Relaxed structures from a DFT study of gaseous AlCl2(NMe3); name: dichloro(trimethylamine)aluminium

They can include metastable forms and fragments. An ion may have rearranged or come apart. Learned potentials proposed many of the starting structures.

The neutral form of AlCl2(NMe3) (1 Al, 3 C, 2 Cl, 9 H and 1 N atoms, doublet), relaxed in ωB97X-D3(BJ):
16
pbc="F F F"
Al -1.239 -1.189 1.109
Cl -0.456 -3.099 0.511
Cl -0.573 -0.604 3.066
C 1.338 -0.16 0.209
N -0.104 0.052 -0.055
C -0.405 -0.241 -1.474
C -0.473 1.45 0.259
H 1.543 0.043 1.267
H 1.939 0.514 -0.425
H 1.594 -1.204 -0.01
H -1.481 -0.109 -1.652
H -0.134 -1.282 -1.693
H 0.162 0.439 -2.131
H 0.093 2.146 -0.383
H -0.252 1.654 1.314
H -1.55 1.589 0.088

The cation of AlCl2(NMe3) (1 Al, 3 C, 2 Cl, 9 H and 1 N atoms, charge +1, singlet), relaxed in ωB97X-D3(BJ):
16
pbc="F F F"
Al -0.758 -1.255 1.197
Cl -0.661 -3.171 0.507
Cl -1.395 -0.491 2.976
C 1.457 -0.118 0.108
N -0.028 0.034 -0.025
C -0.443 -0.272 -1.429
C -0.427 1.431 0.33
H 1.759 0.1 1.143
H 1.962 0.591 -0.566
H 1.749 -1.143 -0.164
H -1.535 -0.18 -1.517
H -0.138 -1.292 -1.691
H 0.036 0.446 -2.111
H 0.048 2.13 -0.375
H -0.105 1.659 1.353
H -1.519 1.529 0.264

The anion of AlCl2(NMe3) (1 Al, 3 C, 2 Cl, 9 H and 1 N atoms, charge -1, singlet), relaxed in ωB97X-D3(BJ):
16
pbc="F F F"
Al -1.273 -2.032 -0.677
Cl -2.762 -1.325 0.962
Cl -2.014 -0.669 -2.407
C -0.589 1.217 0.112
N 0.168 -0.026 0.032
C 1.21 0.048 -0.981
C 0.704 -0.41 1.329
H 0.059 2.067 0.421
H -1.407 1.094 0.835
H -1.035 1.43 -0.869
H 1.973 0.819 -0.734
H 1.704 -0.933 -1.068
H 0.753 0.285 -1.953
H 1.198 -1.39 1.243
H 1.436 0.335 1.711
H -0.124 -0.509 2.045
